Relaxed point defects in Mg4Zn7O11 (Cc)

Each is one defect in a periodic cell, named by the atoms that it adds and removes. Nearby atoms may have rearranged, and its site needn't be the most stable one. Unless it was free, the lattice is the bulk crystal's, which may come from another functional.

One interstitial Mg atom (Mg25O66Zn42, charge +1, atomic moments summing to 0.5 μB), loosely relaxed in r2SCAN:
133
Lattice="5.4283 -8.4272 0.0067 5.4283 8.4272 0.0067 -0.0682 0 17.0327" pbc="T T T"
O 3.584 -2.363 0.556
O 8.999 0.514 0.599
O 3.542 3.296 0.612
Mg 3.047 -0.499 0.67
Mg 8.405 -3.26 0.797
Mg 8.371 2.361 0.779
O 1.133 -0.544 1.135
O 6.53 -3.285 1.402
O 6.487 2.385 1.372
Zn 5.904 0.515 1.544
Zn 5.928 6.038 1.47
Zn 5.908 -5.15 1.592
O 4 -5.129 2.136
O 3.972 0.455 2.125
O 4.051 6.163 2.106
Zn 3.417 -3.243 2.3
Zn 8.879 -0.401 2.328
Zn 3.4 2.325 2.303
Zn 1.026 0.311 2.775
O 6.995 -0.369 2.934
O 6.948 5.191 2.937
Zn 6.352 -2.223 3.05
O 1.48 2.266 3.067
Zn 6.299 3.321 3.094
O 4.471 -2.326 3.719
O 4.363 3.315 3.734
O 10.048 0.534 3.801
Zn 9.205 2.422 3.848
Zn 4.004 5.272 3.839
Zn 3.89 -0.444 3.872
O 7.523 -3.02 4.445
O 1.925 -0.349 4.495
O 7.368 2.356 4.483
Mg 7.14 -4.849 4.552
Mg 1.484 -2.314 4.663
Mg 6.821 0.479 4.684
Mg 6.083 -7.006 4.914
O 5.159 -5.22 5.189
O 4.937 0.464 5.284
O 5.049 6.099 5.273
Mg 4.46 -3.328 5.412
Mg 4.379 2.334 5.433
Mg 9.754 -0.555 5.471
O 2.411 2.28 5.907
O 2.579 -3.277 5.981
O 7.92 -0.403 6.041
Zn 7.318 3.313 6.217
Zn 7.371 -2.282 6.27
Zn 2.247 0.317 6.38
O 5.548 -7.904 6.663
O 5.484 -2.417 6.806
O 5.428 3.241 6.801
Zn 4.995 -0.533 7.012
Zn 4.898 5.124 6.987
Zn 4.838 -6.02 7.079
O 8.425 -3.303 7.578
O 8.402 2.388 7.602
O 3.122 -0.581 7.743
Zn 2.414 3.237 7.743
Zn 2.454 -2.459 7.781
Zn 7.852 0.492 7.801
O 5.976 6.106 8.323
O 5.97 -5.142 8.372
O 5.969 0.48 8.381
Mg 5.398 2.348 8.545
Mg 5.45 7.997 8.47
Mg 5.423 -3.267 8.571
O 3.551 -3.329 9.145
O 9.002 -0.477 9.062
O 3.51 2.308 9.083
Mg 8.394 -2.335 9.302
Mg 2.971 0.457 9.4
Mg 8.353 3.271 9.367
O 1.066 0.461 9.847
O 6.519 -2.338 9.883
O 6.471 3.27 9.884
Zn 5.901 -6.105 10.114
Zn 5.903 -0.484 10.117
Zn 5.9 5.147 10.077
O 4.003 5.139 10.64
O 4.003 -6.112 10.668
O 4.022 -0.493 10.718
Zn 8.858 0.438 10.82
Zn 3.42 3.271 10.827
Zn 3.426 -2.361 10.863
O 1.531 -2.346 11.434
O 6.967 -5.155 11.452
O 6.981 0.466 11.452
Zn 6.375 -3.283 11.615
Zn 0.93 -0.478 11.593
Zn 6.362 2.329 11.62
O 4.487 -3.31 12.228
O 9.899 -0.492 12.205
O 4.467 2.323 12.211
Zn 3.904 -5.19 12.416
Zn 3.903 0.439 12.447
Zn 3.903 6.049 12.388
O 7.437 -2.338 12.989
O 1.989 0.483 12.959
O 7.427 3.283 12.985
Mg 6.872 -6.074 13.179
Mg 6.886 -0.468 13.171
Mg 6.869 5.156 13.165
O 4.992 5.123 13.737
O 4.999 -6.111 13.77
O 5.017 -0.506 13.757
Mg 4.418 -2.358 13.939
Mg 9.819 0.463 13.909
Mg 4.404 3.269 13.927
O 2.532 -2.342 14.49
O 7.952 0.459 14.525
O 2.53 3.274 14.513
Zn 7.354 -3.292 14.717
Zn 1.914 -0.482 14.681
Zn 7.347 2.325 14.711
O 5.464 -3.283 15.311
O 5.452 2.346 15.296
O 5.441 7.959 15.25
Zn 4.893 0.476 15.449
Zn 4.848 6.096 15.443
Zn 4.874 -5.147 15.488
O 2.991 0.49 16.032
O 8.39 -2.331 16.108
O 8.407 3.265 16.088
Zn 2.407 -3.276 16.217
Zn 7.82 -0.438 16.275
Zn 2.401 2.368 16.254
O 5.922 5.107 16.792
Mg 5.35 -7.964 16.945
O 5.939 -6.094 16.895
O 5.91 -0.483 16.875
Mg 5.405 -2.382 17.036
Mg 5.348 3.253 17.016

One interstitial Zn atom (Mg24O66Zn43, charge +1, atomic moments summing to 0.6 μB), relaxed in r2SCAN:
133
Lattice="5.4283 -8.4272 0.0067 5.4283 8.4272 0.0067 -0.0682 0 17.0327" pbc="T T T"
Mg 5.397 -8.014 0.033
Mg 5.345 -2.363 0.011
O 3.384 -2.352 0.599
O 8.929 0.478 0.571
O 3.541 3.317 0.576
Mg 8.344 -3.266 0.803
Mg 3 -0.396 0.778
Mg 8.37 2.342 0.768
Zn 6.677 5.926 1.12
O 6.437 -3.252 1.362
O 1.075 -0.52 1.42
O 6.491 2.39 1.356
Zn 5.902 -5.137 1.537
Zn 5.854 0.53 1.545
O 4 -5.185 2.144
O 3.972 0.499 2.182
O 9.227 -2.318 2.266
Zn 8.626 -0.385 2.266
Zn 3.476 2.404 2.307
Zn 3.523 -3.321 2.389
O 1.582 2.453 2.933
O 6.833 -0.425 2.97
O 6.931 5.252 2.965
Zn 5.402 6.848 3.007
Zn 6.356 -2.336 3.106
Zn 6.385 3.293 3.112
Zn 1.113 0.632 3.153
O 9.975 0.34 3.655
O 4.506 3.27 3.743
O 4.456 -2.345 3.771
Zn 3.945 -0.433 3.925
Zn 9.356 2.3 3.886
Zn 3.756 5.045 3.982
O 7.33 -3.283 4.549
O 2.019 -0.486 4.5
O 7.46 2.319 4.463
Mg 6.861 -5.168 4.716
Mg 6.854 0.465 4.709
Mg 1.629 -2.389 4.803
O 5.07 6.129 5.111
O 4.99 -5.202 5.246
O 4.997 0.479 5.295
Mg 4.49 -3.321 5.484
Mg 9.845 -0.453 5.487
Mg 4.422 2.328 5.462
O 7.975 -0.458 6.013
O 2.545 2.343 6.012
O 2.629 -3.342 6.096
Zn 7.405 3.233 6.228
Zn 7.349 -2.302 6.275
Zn 1.948 0.486 6.254
O 5.48 -7.975 6.816
O 5.5 3.269 6.787
O 5.474 -2.351 6.852
Zn 4.921 5.131 6.941
Zn 4.892 -6.104 7.008
Zn 4.88 -0.485 7.013
O 8.471 -3.273 7.566
O 2.989 -0.484 7.609
O 8.434 2.309 7.62
Zn 2.456 -2.377 7.817
Zn 7.854 0.428 7.789
Zn 2.443 3.267 7.761
O 5.974 -5.138 8.348
O 5.959 6.09 8.311
O 5.958 0.477 8.359
Mg 5.419 2.355 8.527
Mg 5.425 7.966 8.545
Mg 5.412 -3.273 8.571
O 3.542 -3.319 9.14
O 8.973 -0.501 9.112
O 3.539 2.323 9.094
Mg 8.385 -2.351 9.305
Mg 2.948 0.472 9.324
Mg 8.37 3.261 9.333
O 6.512 -2.346 9.883
O 1.067 0.463 9.877
O 6.488 3.269 9.877
Zn 5.898 -6.1 10.083
Zn 5.901 -0.483 10.09
Zn 5.888 5.132 10.055
O 3.998 5.137 10.649
O 4.004 -6.111 10.661
O 4.003 -0.481 10.661
Zn 3.417 -2.348 10.845
Zn 8.85 0.448 10.835
Zn 3.421 3.264 10.823
O 6.965 -5.16 11.441
O 1.517 -2.342 11.403
O 6.964 0.467 11.444
Zn 6.37 -3.294 11.601
Zn 0.927 -0.474 11.602
Zn 6.355 2.332 11.604
O 4.48 -3.314 12.201
O 9.892 -0.49 12.232
O 4.463 2.323 12.212
Zn 3.894 -5.191 12.396
Zn 3.888 0.441 12.394
Zn 3.869 6.059 12.384
O 7.401 -2.347 13.003
O 1.988 0.471 12.982
O 7.418 3.288 12.982
Mg 6.835 5.156 13.118
Mg 6.864 -6.086 13.155
Mg 6.867 -0.47 13.151
O 4.992 -6.132 13.741
O 4.996 -0.496 13.733
O 4.968 5.122 13.723
Mg 4.425 -2.35 13.887
Mg 4.376 3.269 13.921
Mg 9.82 0.445 13.95
O 2.533 -2.321 14.411
O 7.935 0.43 14.517
O 2.494 3.272 14.512
Zn 7.304 -3.298 14.729
Zn 1.895 -0.478 14.704
Zn 7.312 2.284 14.674
O 5.387 -3.285 15.327
O 5.424 2.319 15.279
O 5.436 7.949 15.332
Zn 4.838 0.46 15.432
Zn 4.796 6.095 15.42
Zn 4.895 -5.198 15.456
Zn 2.484 -3.375 16.004
O 8.363 -2.349 16.112
O 2.95 0.475 16.087
O 8.42 3.199 16.056
Zn 7.752 -0.472 16.249
Zn 2.375 2.368 16.253
O 5.969 5.043 16.641
O 5.912 -6.144 16.882
O 5.84 -0.489 16.879
Mg 5.334 3.232 16.992

Zn in place of one O atom (Mg24O65Zn43, charge -4), relaxed in r2SCAN:
132
Lattice="5.4283 -8.4272 0.0067 5.4283 8.4272 0.0067 -0.0682 0 17.0327" pbc="T T T"
Mg 5.413 -7.894 0.018
Mg 5.421 -2.341 0.02
O 3.522 -2.05 0.401
O 8.956 0.459 0.547
O 3.573 3.339 0.559
Mg 8.545 -3.19 0.716
Mg 2.922 -0.276 0.748
Mg 8.233 2.261 0.732
O 6.716 -3.118 1.236
O 1.067 -0.375 1.337
O 6.393 2.311 1.328
Zn 6.292 -5.078 1.478
Zn 5.925 0.417 1.571
Zn 5.914 6.176 1.553
Zn 3.312 -2.989 2.148
O 4.048 0.46 2.142
O 4.041 6.127 2.145
Zn 8.854 -0.422 2.346
Zn 3.665 2.386 2.327
Zn 4.207 -5.029 2.378
O 1.809 2.293 2.922
Zn 6.356 -2.411 3.028
O 6.962 -0.5 2.959
O 6.89 5.305 2.973
Zn 0.927 0.538 3.107
Zn 6.69 3.299 3.09
O 4.489 -2.267 3.723
O 4.696 3.315 3.704
Zn 3.866 -0.424 3.896
O 9.983 0.148 3.854
Zn 3.974 5.147 3.861
Zn 9.221 1.962 4.035
O 7.462 -3.329 4.438
O 1.988 -0.467 4.502
Mg 6.861 -5.202 4.599
Mg 6.804 0.336 4.715
O 7.32 2.194 4.687
Mg 6.85 6.101 4.716
O 4.999 -5.21 5.274
O 4.946 0.457 5.288
O 4.997 5.999 5.34
Mg 4.385 -3.34 5.362
Mg 4.477 2.354 5.397
Mg 9.824 -0.614 5.583
O 2.528 -3.291 6.013
O 2.564 2.354 5.967
O 7.927 -0.548 6.058
Zn 7.327 -2.424 6.181
Zn 1.931 0.496 6.206
Zn 7.35 3.281 6.282
O 5.463 -8.008 6.849
O 5.426 -2.408 6.766
O 5.442 3.231 6.859
Zn 4.88 -6.126 6.99
Zn 4.844 -0.532 6.978
Zn 4.854 5.078 7.048
O 8.375 -3.303 7.615
O 2.956 -0.484 7.603
O 8.42 2.304 7.642
Zn 2.415 3.221 7.727
Zn 2.41 -2.383 7.756
Zn 7.827 0.422 7.77
O 5.922 0.438 8.347
O 5.952 -5.164 8.356
O 5.941 6.079 8.374
Mg 5.393 -3.294 8.504
Mg 5.382 2.308 8.552
Mg 5.402 7.948 8.569
O 3.523 -3.317 9.103
O 8.945 -0.514 9.12
O 3.504 2.298 9.108
Mg 8.332 -2.355 9.316
Mg 2.913 0.454 9.313
Mg 8.351 3.267 9.33
O 6.454 -2.366 9.858
O 1.045 0.455 9.885
O 6.469 3.255 9.867
Zn 5.876 -6.103 10.088
Zn 5.866 -0.499 10.087
Zn 5.867 5.119 10.101
O 3.978 -6.093 10.669
O 3.969 -0.473 10.663
O 3.963 5.14 10.658
Zn 3.409 -2.356 10.822
Zn 8.834 0.455 10.834
Zn 3.385 3.26 10.824
O 1.52 -2.345 11.432
O 6.939 0.457 11.436
O 6.931 -5.154 11.453
Zn 6.344 -3.278 11.605
Zn 0.93 -0.474 11.619
Zn 6.354 2.333 11.601
O 4.454 -3.263 12.239
O 9.891 -0.459 12.24
O 4.463 2.339 12.208
Zn 3.888 -5.155 12.4
Zn 3.876 0.459 12.4
Zn 3.876 6.084 12.39
O 7.4 -2.308 12.97
O 1.976 0.501 12.988
O 7.406 3.308 12.964
Mg 6.843 -6.059 13.177
Mg 6.846 -0.448 13.158
Mg 6.875 5.176 13.16
O 5.007 5.156 13.718
O 4.974 -6.079 13.764
O 4.98 -0.474 13.75
Mg 9.823 0.492 13.948
Mg 4.407 3.31 13.899
Mg 4.378 -2.323 13.956
O 2.534 3.329 14.441
O 2.497 -2.332 14.507
O 7.938 0.475 14.483
Zn 7.325 -3.258 14.706
Zn 1.919 -0.457 14.725
Zn 7.332 2.337 14.674
O 5.435 -3.247 15.308
O 5.436 2.388 15.275
O 5.453 8.026 15.318
Zn 4.93 6.136 15.427
Zn 4.846 -5.121 15.508
Zn 4.886 0.498 15.474
O 8.466 -2.322 16.002
O 2.989 0.563 16.031
O 8.359 3.264 16.075
Zn 7.826 -0.475 16.22
Zn 2.448 2.437 16.185
Zn 2.406 -3.244 16.296
O 6.009 -6.075 16.769
O 5.948 -0.466 16.819
O 5.905 5.176 16.853
Mg 5.369 3.298 17.006
